Relaxed structures from a DFT study of Sc substituting for Al at the metastable form of the coincidence interface of Al3Sc(111) with N-terminated wurtzite AlN(000-1)

They can include metastable forms and reference structures, such as a clean host or a free molecule. Learned potentials proposed many of the starting structures, and made any amorphous part.

A slab (Al132N52Sc28, net moment 2.8 μB), relaxed in r2SCAN with the first 42 atoms held:
212
Lattice="11.5584 0 0 -5.7792 10.0099 0 0 0 37.69" pbc="T T F"
N 8.051 0.807 13.53
N -0.331 1.564 13.531
Al 9.42 2.101 13.467
N 8.975 3.933 13.534
N 4.977 0.054 13.588
N 2.796 2.352 13.649
N 5.889 3.166 13.575
N 0.543 4.616 13.584
N 3.635 5.432 13.571
N -1.694 6.969 13.589
N 1.389 7.705 13.645
N 4.478 8.525 13.577
N -3.926 9.286 13.589
N 6.724 6.248 13.651
Al 3.196 0.533 14.184
Al 6.301 1.373 14.181
Al 0.986 2.839 14.209
Al 4.128 3.683 14.192
Al 7.207 4.435 14.203
Al -1.216 5.163 14.187
Al 1.875 5.885 14.189
Al 4.902 6.737 14.185
Al -3.457 7.501 14.184
Al -0.384 8.271 14.18
Al 2.717 9.033 14.196
Al 5.828 9.775 14.185
Al -2.169 7.077 16.733
Al -3.611 9.604 16.727
Al -0.705 9.588 16.729
Al 6.504 2.029 16.802
Al 0.692 2.117 16.83
Sc 3.564 2.085 16.826
Al 5.026 4.549 16.766
Al 7.94 4.536 16.832
Al -0.761 4.61 16.803
Al 2.16 4.64 16.764
Sc 6.538 7.043 16.824
Sc 0.753 7.132 16.829
Al 3.672 7.075 16.76
Al 2.222 9.6 16.828
Al 5.111 9.616 16.797
Sc 9.395 2.08 16.916
Sc 1.425 7.751 4.974
N 1.817 6.127 6.271
N -0.192 8.204 6.271
N 2.609 8.908 6.275
N 4.95 6.736 6.43
N 3.207 0.534 6.494
N 6.298 1.308 6.458
N 0.975 2.886 6.529
N 4.059 3.664 6.495
N 7.193 4.413 6.501
N -1.234 5.184 6.453
N -3.447 7.497 6.496
N 5.828 9.798 6.551
N 9.402 2.071 6.729
Al 4.991 0.036 6.772
Al 8.027 0.77 6.78
Al -0.33 1.582 6.804
Al 2.713 2.308 6.813
Al 5.87 3.057 6.815
Al 9.031 3.923 6.8
Al 0.518 4.68 6.775
Al 3.615 5.528 6.781
Al 6.676 6.238 6.811
Al -1.612 6.947 6.784
Al 4.506 8.503 6.776
Al -3.95 9.338 6.82
Al 1.405 7.745 7.272
Al 9.4 2.083 8.73
N -1.689 7.016 8.749
N 8.059 0.748 8.815
N 2.792 2.357 8.772
N 5.853 3.155 8.757
N 8.943 3.927 8.815
N 0.557 4.705 8.761
N 3.598 5.427 8.75
N 6.758 6.218 8.752
N 4.456 8.507 8.766
N -3.912 9.253 8.783
N -0.801 10.005 8.763
N -0.351 1.593 8.883
N 1.398 7.73 9.037
Al 5.842 9.773 9.143
Al 3.203 0.543 9.182
Al 6.285 1.316 9.167
Al 0.995 2.888 9.16
Al 4.08 3.645 9.249
Al 7.18 4.432 9.248
Al -1.235 5.197 9.165
Al 4.95 6.724 9.176
Al -3.469 7.486 9.254
Al 1.866 5.889 9.355
Al -0.424 8.275 9.356
Al 2.771 9.043 9.362
N 6.269 1.346 11.135
N 1.014 2.875 11.144
N -1.228 5.2 11.135
N 5.861 9.755 11.132
N 3.188 0.559 11.164
N 4.09 3.644 11.179
N 7.17 4.447 11.172
N 1.866 5.923 11.243
N 4.963 6.716 11.152
N -3.476 7.476 11.19
N -0.388 8.264 11.249
N 2.734 9.01 11.244
Al -0.318 1.565 11.487
N 9.406 2.106 11.465
Al 8.029 0.802 11.577
Al 2.766 2.353 11.646
Al 5.867 3.139 11.646
Al 8.966 3.953 11.552
Al -3.928 9.286 11.629
Al 4.955 0.068 11.657
Al 0.525 4.631 11.658
Al 3.652 5.43 11.664
Al 6.726 6.229 11.666
Al -1.707 6.96 11.672
Al 1.398 7.72 11.675
Al 4.527 8.513 11.653
Sc 0.758 0.44 19.226
Al 3.627 0.398 19.169
Sc 6.516 0.377 19.22
Al 9.421 0.394 19.202
Al -0.712 2.943 19.205
Al 2.158 2.944 19.172
Al 5.07 2.905 19.155
Al 7.926 2.907 19.204
Sc -2.196 5.431 19.223
Al 0.718 5.419 19.153
Sc 3.62 5.42 19.225
Al 6.494 5.392 19.173
Al -3.597 7.936 19.171
Al -0.732 7.923 19.171
Al 2.206 7.919 19.173
Al 5.074 7.933 19.152
Sc 0.733 3.761 21.55
Sc 3.631 8.749 21.549
Al -0.702 1.248 21.568
Al 5.065 1.241 21.56
Al 7.952 1.239 21.564
Al 2.179 1.252 21.565
Sc 6.501 3.745 21.551
Al -2.164 3.76 21.566
Al 3.619 3.756 21.566
Al 5.065 6.247 21.565
Al -3.609 6.254 21.561
Al -0.717 6.258 21.555
Al 2.183 6.253 21.559
Al -5.04 8.76 21.562
Sc -2.158 8.755 21.551
Al 0.734 8.752 21.56
Al 0.735 2.079 23.921
Sc 3.623 2.082 23.94
Al 6.51 2.078 23.918
Sc 9.402 2.083 23.926
Al -0.707 4.587 23.927
Al 2.18 4.591 23.927
Al 5.066 4.585 23.927
Al 7.954 4.583 23.921
Al -2.155 7.091 23.927
Sc 0.734 7.086 23.925
Al 3.624 7.079 23.921
Sc 6.516 7.087 23.936
Al -3.595 9.588 23.931
Al -0.718 9.583 23.926
Al 2.175 9.585 23.92
Al 5.073 9.59 23.923
Sc 0.736 0.414 26.296
Al 3.632 0.404 26.321
Sc 6.512 0.413 26.255
Al 9.397 0.434 26.289
Al -0.716 2.921 26.284
Al 2.181 2.925 26.296
Al 5.076 2.915 26.291
Al 7.965 2.912 26.294
Sc -2.155 5.419 26.258
Al 0.728 5.44 26.315
Sc 3.625 5.428 26.305
Al 6.519 5.423 26.305
Al -3.581 7.927 26.318
Al -0.718 7.92 26.324
Al 2.149 7.913 26.295
Al 5.072 7.919 26.288
Sc 6.487 3.739 28.635
Al 9.378 3.744 28.627
Sc 0.732 3.755 28.629
Sc 3.623 8.744 28.576
Al -0.699 1.241 28.669
Al 2.157 1.236 28.686
Al 5.147 1.195 28.709
Al 7.99 1.259 28.669
Al 3.641 3.768 28.669
Al -3.55 6.234 28.692
Al 5.055 6.24 28.719
Al -0.7 6.265 28.734
Al 0.715 8.689 28.673
Al -5.033 8.766 28.712
Al 2.132 6.276 28.838
Sc -2.176 8.775 28.781
Al 9.504 2.178 30.916
Al 0.768 2.087 31.006
Sc 3.666 2.053 30.962
Al 2.309 4.577 30.982
Al 8.193 4.614 30.999
Sc 6.655 7.054 31.039
Sc 2.129 9.603 31.047
Al 5.058 9.625 31.036
Al 5.016 4.676 31.061
Al 3.665 7.047 31.079
Al -3.818 9.738 31.14

A slab (Al132N52Sc28, net moment 5.5 μB), relaxed in r2SCAN with the first 42 atoms held:
212
Lattice="11.5584 0 0 -5.7792 10.0099 0 0 0 37.69" pbc="T T F"
N 8.051 0.807 13.53
N -0.331 1.564 13.531
Al 9.42 2.101 13.467
N 8.975 3.933 13.534
N 4.977 0.054 13.588
N 2.796 2.352 13.649
N 5.889 3.166 13.575
N 0.543 4.616 13.584
N 3.635 5.432 13.571
N -1.694 6.969 13.589
N 1.389 7.705 13.645
N 4.478 8.525 13.577
N -3.926 9.286 13.589
N 6.724 6.248 13.651
Al 3.196 0.533 14.184
Al 6.301 1.373 14.181
Al 0.986 2.839 14.209
Al 4.128 3.683 14.192
Al 7.207 4.435 14.203
Al -1.216 5.163 14.187
Al 1.875 5.885 14.189
Al 4.902 6.737 14.185
Al -3.457 7.501 14.184
Al -0.384 8.271 14.18
Al 2.717 9.033 14.196
Al 5.828 9.775 14.185
Al -2.169 7.077 16.733
Al -3.611 9.604 16.727
Al -0.705 9.588 16.729
Al 6.504 2.029 16.802
Al 0.692 2.117 16.83
Sc 3.564 2.085 16.826
Al 5.026 4.549 16.766
Al 7.94 4.536 16.832
Al -0.761 4.61 16.803
Al 2.16 4.64 16.764
Sc 6.538 7.043 16.824
Sc 0.753 7.132 16.829
Al 3.672 7.075 16.76
Al 2.222 9.6 16.828
Al 5.111 9.616 16.797
Sc 9.395 2.08 16.916
N 3.197 0.56 6.543
N 4.081 3.641 6.536
N 1.849 5.937 6.54
N 4.965 6.726 6.502
N -3.476 7.491 6.543
N -0.371 8.258 6.521
N 6.308 1.322 6.554
N 0.954 2.855 6.591
N 7.194 4.409 6.556
N -1.257 5.18 6.568
N 2.743 9.027 6.562
N 5.852 9.805 6.618
Al 5.027 0.025 6.837
N 9.418 2.099 6.816
Al -1.644 6.962 6.844
Al 4.573 8.498 6.846
Al 8.044 0.843 6.875
Al -0.34 1.572 6.861
Al 2.69 2.372 6.864
Al 5.875 3.063 6.859
Al 9.017 3.919 6.877
Al 0.475 4.614 6.851
Al 3.678 5.483 6.854
Al 6.685 6.227 6.853
Al 1.35 7.754 6.86
Al -3.972 9.305 6.879
N 4.939 0.047 8.811
Al 9.409 2.093 8.835
N 2.8 2.338 8.799
N 5.852 3.176 8.799
N 0.548 4.694 8.817
N 3.614 5.412 8.801
N 6.763 6.225 8.794
N -1.725 6.995 8.816
N 1.422 7.724 8.798
N 4.48 8.503 8.818
N -3.885 9.273 8.816
N 8.061 0.766 8.89
N 8.933 3.927 8.89
N -0.35 1.591 8.967
Al 6.276 1.336 9.184
Al 1 2.884 9.187
Al -1.245 5.202 9.196
Al 4.957 6.719 9.204
Al -0.377 8.264 9.207
Al 5.851 9.776 9.172
Al 3.201 0.551 9.297
Al 4.082 3.639 9.288
Al 7.175 4.444 9.291
Al 1.856 5.946 9.293
Al -3.467 7.489 9.297
Al 2.736 8.997 9.297
N 6.266 1.353 11.15
N 3.183 0.56 11.219
N 1.027 2.88 11.163
N 4.085 3.642 11.204
N 7.164 4.452 11.204
N -1.225 5.2 11.16
N 1.861 5.949 11.211
N 4.964 6.714 11.17
N -3.479 7.484 11.22
N -0.361 8.263 11.181
N 2.719 8.991 11.21
N 5.865 9.748 11.152
Al 8.03 0.789 11.545
Al -0.317 1.567 11.459
N 9.405 2.106 11.456
Al 4.971 0.05 11.641
Al 8.966 3.957 11.552
Al 0.534 4.645 11.644
Al -1.687 6.975 11.644
Al 4.513 8.511 11.639
Al 2.766 2.359 11.68
Al 5.865 3.14 11.658
Al 3.639 5.439 11.653
Al 6.725 6.234 11.682
Al 1.392 7.724 11.68
Al -3.935 9.283 11.658
Sc 0.758 0.441 19.226
Al 3.627 0.398 19.17
Sc 6.517 0.378 19.221
Al 9.421 0.395 19.204
Al -0.711 2.942 19.206
Al 2.159 2.944 19.174
Al 5.07 2.906 19.156
Al 7.926 2.907 19.206
Sc -2.196 5.431 19.221
Al 0.718 5.42 19.154
Sc 3.62 5.419 19.229
Al 6.493 5.393 19.175
Al -3.597 7.937 19.17
Al -0.73 7.924 19.169
Al 2.206 7.92 19.174
Al 5.073 7.933 19.154
Al -0.715 6.26 21.548
Sc -2.157 8.755 21.549
Al -0.702 1.248 21.568
Al 5.064 1.243 21.562
Al 7.952 1.239 21.566
Al 2.181 1.253 21.567
Sc 6.501 3.747 21.559
Al -2.164 3.756 21.561
Sc 0.734 3.762 21.553
Al 3.618 3.754 21.57
Al 5.063 6.248 21.566
Al -3.612 6.256 21.553
Al 2.184 6.254 21.561
Sc 3.631 8.748 21.556
Al -5.04 8.762 21.561
Al 0.734 8.754 21.557
Al 0.739 2.075 23.916
Al 6.505 2.078 23.927
Sc 9.4 2.084 23.927
Al -0.708 4.584 23.914
Al 2.185 4.587 23.927
Al 5.065 4.583 23.936
Al 7.95 4.583 23.917
Al -2.157 7.096 23.912
Sc 0.733 7.089 23.919
Al 3.626 7.082 23.931
Sc 6.515 7.082 23.929
Al -3.595 9.593 23.921
Al -0.714 9.593 23.92
Al 2.175 9.589 23.925
Al 5.075 9.589 23.923
Sc 3.626 2.085 23.953
Sc -2.156 5.427 26.213
Sc 0.745 0.407 26.288
Al 3.628 0.407 26.325
Sc 6.504 0.41 26.269
Al 9.403 0.434 26.295
Al -0.699 2.912 26.271
Al 2.18 2.917 26.321
Al 7.934 2.914 26.297
Al 0.74 5.411 26.282
Sc 3.624 5.422 26.307
Al 6.507 5.401 26.317
Al -3.585 7.938 26.288
Al -0.723 7.944 26.281
Al 2.15 7.91 26.302
Al 5.084 7.91 26.293
Al 5.085 2.92 26.351
Al 9.394 3.667 28.477
Al -0.672 6.303 28.524
Al -0.664 1.202 28.649
Al 8.025 1.262 28.642
Al 7.926 6.287 28.557
Sc 3.616 8.735 28.599
Al 2.177 1.231 28.693
Al 5.144 1.232 28.722
Sc 0.688 3.765 28.688
Al 3.633 3.775 28.708
Al 2.188 6.224 28.696
Al 5.046 6.234 28.735
Al -5.027 8.762 28.707
Al 0.742 8.76 28.703
Sc 6.542 3.772 28.839
Sc -2.145 8.761 28.778
Al -2.122 5.285 30.622
Al 9.617 2.286 30.819
Sc 0.561 6.977 30.946
Al 0.801 2.04 31.036
Sc 3.674 2.072 30.989
Sc 6.671 6.978 30.993
Al 5.094 9.57 31.012
Al 2.231 4.578 31.076
Al 4.877 4.722 31.143
Al 3.531 7.109 31.149
Al -3.794 9.689 31.131
Sc 2.142 9.809 31.116

A slab (Al132N52Sc28, net moment 2.7 μB), relaxed in r2SCAN with the first 42 atoms held:
212
Lattice="11.5584 0 0 -5.7792 10.0099 0 0 0 37.69" pbc="T T F"
N 8.051 0.807 13.53
N -0.331 1.564 13.531
Al 9.42 2.101 13.467
N 8.975 3.933 13.534
N 4.977 0.054 13.588
N 2.796 2.352 13.649
N 5.889 3.166 13.575
N 0.543 4.616 13.584
N 3.635 5.432 13.571
N -1.694 6.969 13.589
N 1.389 7.705 13.645
N 4.478 8.525 13.577
N -3.926 9.286 13.589
N 6.724 6.248 13.651
Al 3.196 0.533 14.184
Al 6.301 1.373 14.181
Al 0.986 2.839 14.209
Al 4.128 3.683 14.192
Al 7.207 4.435 14.203
Al -1.216 5.163 14.187
Al 1.875 5.885 14.189
Al 4.902 6.737 14.185
Al -3.457 7.501 14.184
Al -0.384 8.271 14.18
Al 2.717 9.033 14.196
Al 5.828 9.775 14.185
Al -2.169 7.077 16.733
Al -3.611 9.604 16.727
Al -0.705 9.588 16.729
Al 6.504 2.029 16.802
Al 0.692 2.117 16.83
Sc 3.564 2.085 16.826
Al 5.026 4.549 16.766
Al 7.94 4.536 16.832
Al -0.761 4.61 16.803
Al 2.16 4.64 16.764
Sc 6.538 7.043 16.824
Sc 0.753 7.132 16.829
Al 3.672 7.075 16.76
Al 2.222 9.6 16.828
Al 5.111 9.616 16.797
Sc 9.395 2.08 16.916
Sc 3.172 7.232 5.134
N 1.959 6.045 6.259
N 4.838 6.761 6.259
N 2.772 8.896 6.264
N 3.196 0.564 6.542
N 6.325 1.29 6.522
N 0.989 2.902 6.529
N 4.102 3.622 6.529
N 7.174 4.416 6.505
N -1.236 5.192 6.512
N -3.522 7.489 6.509
N -0.396 8.253 6.537
N 5.865 9.829 6.553
N 9.419 2.077 6.739
Al 5.019 0.02 6.842
Al 8.067 0.755 6.776
Al -0.314 1.598 6.83
Al 2.757 2.41 6.845
Al 5.83 3.048 6.829
Al 9.023 3.923 6.821
Al 0.537 4.7 6.769
Al 6.637 6.231 6.784
Al -1.675 6.962 6.832
Al 3.654 5.329 6.936
Al 1.301 7.764 6.939
Al 4.584 8.604 6.936
Al -3.971 9.313 6.871
Al 9.4 2.08 8.747
N 6.703 6.227 8.723
N 4.937 0.055 8.815
N 8.078 0.731 8.81
N 2.762 2.325 8.806
N 5.895 3.144 8.796
N 8.938 3.922 8.828
N 0.574 4.703 8.754
N 3.633 5.451 8.825
N -1.746 6.98 8.806
N 1.413 7.728 8.821
N 4.504 8.496 8.82
N -3.896 9.272 8.809
N -0.345 1.607 8.896
Al 6.306 1.323 9.173
Al 0.996 2.896 9.206
Al 4.1 3.619 9.203
Al -1.234 5.189 9.161
Al -0.4 8.262 9.204
Al 5.865 9.803 9.204
Al 3.193 0.556 9.293
Al 7.178 4.433 9.256
Al 1.861 5.951 9.301
Al 4.953 6.723 9.297
Al -3.491 7.48 9.267
Al 2.735 8.993 9.303
N 6.284 1.34 11.144
N -1.221 5.191 11.138
N 3.184 0.556 11.219
N 1.016 2.884 11.167
N 4.091 3.637 11.169
N 7.174 4.461 11.179
N 1.859 5.944 11.213
N 4.97 6.72 11.206
N -3.492 7.478 11.2
N -0.369 8.258 11.179
N 2.725 8.992 11.209
N 5.864 9.765 11.156
Al -0.316 1.577 11.511
N 9.409 2.103 11.465
Al 8.97 3.954 11.55
Al 4.974 0.049 11.636
Al 8.036 0.788 11.565
Al 5.869 3.137 11.633
Al -1.694 6.968 11.631
Al 2.772 2.362 11.661
Al 0.53 4.648 11.654
Al 3.638 5.421 11.65
Al 6.734 6.227 11.701
Al 1.387 7.723 11.676
Al 4.514 8.521 11.66
Al -3.93 9.281 11.656
Sc 0.758 0.44 19.226
Al 3.628 0.397 19.169
Sc 6.516 0.377 19.221
Al 9.422 0.394 19.202
Al -0.711 2.943 19.205
Al 2.159 2.945 19.173
Al 5.071 2.905 19.155
Al 7.926 2.907 19.204
Sc -2.196 5.43 19.223
Al 0.718 5.419 19.153
Sc 3.62 5.42 19.226
Al 6.494 5.392 19.173
Al -3.597 7.936 19.172
Al -0.731 7.922 19.171
Al 2.206 7.92 19.173
Al 5.074 7.933 19.152
Sc 3.632 8.748 21.55
Al -0.701 1.248 21.568
Al 5.066 1.241 21.56
Al 7.953 1.239 21.564
Al 2.18 1.252 21.566
Sc 6.502 3.745 21.552
Al -2.163 3.759 21.567
Sc 0.734 3.761 21.55
Al 3.62 3.756 21.566
Al 5.065 6.247 21.566
Al -3.609 6.254 21.561
Al -0.716 6.258 21.555
Al 2.183 6.253 21.559
Al -5.039 8.76 21.562
Sc -2.158 8.754 21.552
Al 0.734 8.752 21.56
Al 0.736 2.079 23.921
Sc 3.624 2.082 23.941
Al 6.511 2.077 23.918
Sc 9.403 2.083 23.926
Al -0.706 4.587 23.927
Al 2.181 4.591 23.928
Al 5.067 4.585 23.927
Al 7.955 4.583 23.921
Al -2.154 7.09 23.927
Sc 0.735 7.086 23.925
Al 3.625 7.079 23.922
Sc 6.517 7.086 23.936
Al -3.594 9.588 23.932
Al -0.717 9.583 23.926
Al 2.177 9.585 23.921
Al 5.074 9.59 23.923
Sc 0.738 0.414 26.296
Al 3.634 0.403 26.322
Sc 6.514 0.413 26.255
Al 9.399 0.434 26.288
Al -0.714 2.921 26.285
Al 2.183 2.925 26.297
Al 5.077 2.915 26.292
Al 7.967 2.912 26.294
Sc -2.153 5.419 26.258
Al 0.73 5.44 26.315
Sc 3.627 5.427 26.305
Al 6.52 5.422 26.305
Al -3.579 7.927 26.318
Al -0.717 7.919 26.324
Al 2.151 7.913 26.295
Al 5.074 7.918 26.288
Sc 6.489 3.738 28.637
Al 9.381 3.744 28.625
Sc 0.735 3.755 28.63
Sc 3.625 8.743 28.576
Al -0.696 1.241 28.669
Al 2.16 1.236 28.686
Al 5.15 1.194 28.711
Al 7.993 1.258 28.668
Al 3.643 3.767 28.67
Al -3.55 6.234 28.69
Al 5.057 6.24 28.72
Al -0.699 6.264 28.735
Al 0.718 8.688 28.672
Al -5.031 8.767 28.712
Al 2.133 6.276 28.839
Sc -2.173 8.775 28.781
Al 9.507 2.178 30.914
Al 0.771 2.087 31.007
Sc 3.669 2.053 30.963
Al 2.311 4.577 30.983
Al 8.204 4.62 30.995
Sc 6.658 7.054 31.038
Sc 2.128 9.604 31.044
Al 5.06 9.624 31.035
Al 5.019 4.677 31.064
Al 3.667 7.048 31.079
Al -3.816 9.738 31.14

A slab (Al132N52Sc28, net moment 6.4 μB), relaxed in r2SCAN with the first 42 atoms held:
212
Lattice="11.5584 0 0 -5.7792 10.0099 0 0 0 37.69" pbc="T T F"
N 8.051 0.807 13.53
N -0.331 1.564 13.531
Al 9.42 2.101 13.467
N 8.975 3.933 13.534
N 4.977 0.054 13.588
N 2.796 2.352 13.649
N 5.889 3.166 13.575
N 0.543 4.616 13.584
N 3.635 5.432 13.571
N -1.694 6.969 13.589
N 1.389 7.705 13.645
N 4.478 8.525 13.577
N -3.926 9.286 13.589
N 6.724 6.248 13.651
Al 3.196 0.533 14.184
Al 6.301 1.373 14.181
Al 0.986 2.839 14.209
Al 4.128 3.683 14.192
Al 7.207 4.435 14.203
Al -1.216 5.163 14.187
Al 1.875 5.885 14.189
Al 4.902 6.737 14.185
Al -3.457 7.501 14.184
Al -0.384 8.271 14.18
Al 2.717 9.033 14.196
Al 5.828 9.775 14.185
Al -2.169 7.077 16.733
Al -3.611 9.604 16.727
Al -0.705 9.588 16.729
Al 6.504 2.029 16.802
Al 0.692 2.117 16.83
Sc 3.564 2.085 16.826
Al 5.026 4.549 16.766
Al 7.94 4.536 16.832
Al -0.761 4.61 16.803
Al 2.16 4.64 16.764
Sc 6.538 7.043 16.824
Sc 0.753 7.132 16.829
Al 3.672 7.075 16.76
Al 2.222 9.6 16.828
Al 5.111 9.616 16.797
Sc 9.395 2.08 16.916
N 3.197 0.561 6.543
N 4.081 3.641 6.535
N 1.849 5.937 6.54
N 4.965 6.726 6.502
N -3.476 7.491 6.544
N -0.371 8.258 6.521
N 6.308 1.322 6.553
N 0.955 2.856 6.588
N 7.194 4.409 6.555
N -1.257 5.18 6.566
N 2.743 9.027 6.561
N 5.852 9.805 6.614
Al 5.027 0.026 6.837
N 9.418 2.099 6.814
Al 0.476 4.614 6.85
Al -1.644 6.962 6.843
Al 4.573 8.498 6.845
Al 8.044 0.843 6.874
Al -0.339 1.572 6.858
Al 2.69 2.373 6.864
Al 5.875 3.063 6.858
Al 9.017 3.919 6.875
Al 3.678 5.483 6.854
Al 6.685 6.227 6.852
Al 1.35 7.755 6.86
Al -3.972 9.305 6.878
N 4.939 0.047 8.811
Al 9.41 2.093 8.832
N 2.8 2.339 8.799
N 5.852 3.176 8.798
N 0.548 4.694 8.816
N 3.614 5.412 8.8
N 6.763 6.225 8.794
N -1.725 6.995 8.815
N 1.422 7.725 8.798
N 4.48 8.504 8.817
N -3.885 9.273 8.816
N 8.061 0.767 8.889
N 8.933 3.927 8.889
N -0.35 1.591 8.962
Al 6.276 1.336 9.184
Al 0.999 2.884 9.187
Al -1.245 5.202 9.195
Al 4.957 6.719 9.204
Al -0.377 8.264 9.206
Al 5.85 9.777 9.174
Al 3.201 0.551 9.296
Al 4.082 3.639 9.288
Al 7.176 4.444 9.291
Al 1.856 5.946 9.293
Al -3.467 7.489 9.296
Al 2.736 8.998 9.296
N 6.266 1.353 11.15
N 3.183 0.56 11.219
N 1.026 2.879 11.163
N 4.085 3.642 11.204
N 7.165 4.452 11.203
N -1.225 5.199 11.16
N 1.861 5.949 11.211
N 4.964 6.714 11.17
N -3.479 7.485 11.219
N -0.361 8.263 11.181
N 2.719 8.991 11.21
N 5.865 9.749 11.152
Al 8.03 0.79 11.545
Al -0.316 1.567 11.465
N 9.406 2.106 11.457
Al 4.971 0.051 11.641
Al 8.966 3.957 11.552
Al 0.534 4.645 11.644
Al -1.687 6.975 11.643
Al 4.513 8.511 11.639
Al 2.766 2.359 11.68
Al 5.865 3.14 11.658
Al 3.639 5.439 11.653
Al 6.725 6.234 11.682
Al 1.392 7.724 11.68
Al -3.934 9.283 11.657
Sc 0.759 0.439 19.226
Al 3.627 0.398 19.173
Sc 6.517 0.377 19.219
Al 9.423 0.394 19.202
Al -0.71 2.942 19.205
Al 2.161 2.943 19.176
Al 5.071 2.906 19.157
Al 7.927 2.906 19.207
Sc -2.196 5.43 19.222
Al 0.719 5.417 19.152
Sc 3.622 5.418 19.228
Al 6.494 5.392 19.176
Al -3.596 7.936 19.174
Al -0.731 7.922 19.172
Al 2.208 7.919 19.171
Al 5.075 7.932 19.154
Sc 0.735 3.76 21.549
Sc 3.633 8.747 21.548
Al -0.7 1.246 21.563
Al 2.181 1.249 21.571
Al 5.062 1.243 21.561
Al 7.952 1.239 21.562
Sc 6.504 3.743 21.561
Al -2.164 3.759 21.563
Al 3.623 3.755 21.571
Al 5.067 6.244 21.572
Al -3.612 6.255 21.564
Al -0.719 6.256 21.551
Al 2.186 6.251 21.556
Al -5.037 8.76 21.568
Sc -2.156 8.754 21.556
Al 0.734 8.752 21.554
Al 0.741 2.071 23.912
Al 6.51 2.085 23.928
Sc 9.396 2.085 23.919
Al -0.713 4.586 23.912
Al 2.192 4.586 23.912
Al 5.08 4.575 23.947
Al 7.951 4.582 23.927
Al -2.158 7.09 23.924
Sc 0.729 7.09 23.915
Al 3.632 7.074 23.912
Al -3.586 9.582 23.944
Al -0.716 9.587 23.924
Al 2.177 9.589 23.91
Al 5.082 9.587 23.913
Sc 3.633 2.076 23.958
Sc 6.523 7.079 23.958
Sc 6.502 0.42 26.238
Sc -2.165 5.425 26.238
Sc 0.74 0.409 26.292
Al 9.395 0.435 26.259
Al -0.734 2.913 26.26
Al 2.19 2.91 26.282
Al 7.938 2.927 26.323
Al 0.727 5.442 26.259
Sc 3.63 5.415 26.294
Al -0.73 7.933 26.32
Al 2.156 7.918 26.258
Al 5.081 7.914 26.282
Al 3.634 0.396 26.367
Al 5.088 2.916 26.369
Al 6.524 5.399 26.369
Al -3.578 7.92 26.366
Sc 0.733 3.753 28.524
Sc 3.622 8.757 28.523
Al -0.671 1.226 28.638
Al 8.014 1.257 28.585
Al -2.134 3.696 28.585
Al 2.219 6.232 28.64
Al -0.652 6.265 28.585
Al 0.755 8.703 28.587
Al 2.164 1.242 28.71
Al 3.622 3.77 28.713
Al 5.054 6.246 28.711
Al -5.046 8.773 28.71
Al 5.172 1.189 28.823
Al -3.495 6.193 28.821
Sc 6.518 3.75 28.896
Sc -2.151 8.755 28.893
Al 9.476 2.04 30.901
Al 0.806 7.044 30.904
Sc 3.574 2.113 31.018
Al 0.635 2.196 31.035
Al 2.031 4.615 31.039
Sc -1.047 4.78 31.002
Sc 6.467 7.116 31.016
Al 3.526 7.201 31.036
Al 4.923 9.618 31.037
Sc 1.85 9.78 31.006
Al 4.728 4.784 31.172
Al -3.939 9.788 31.171
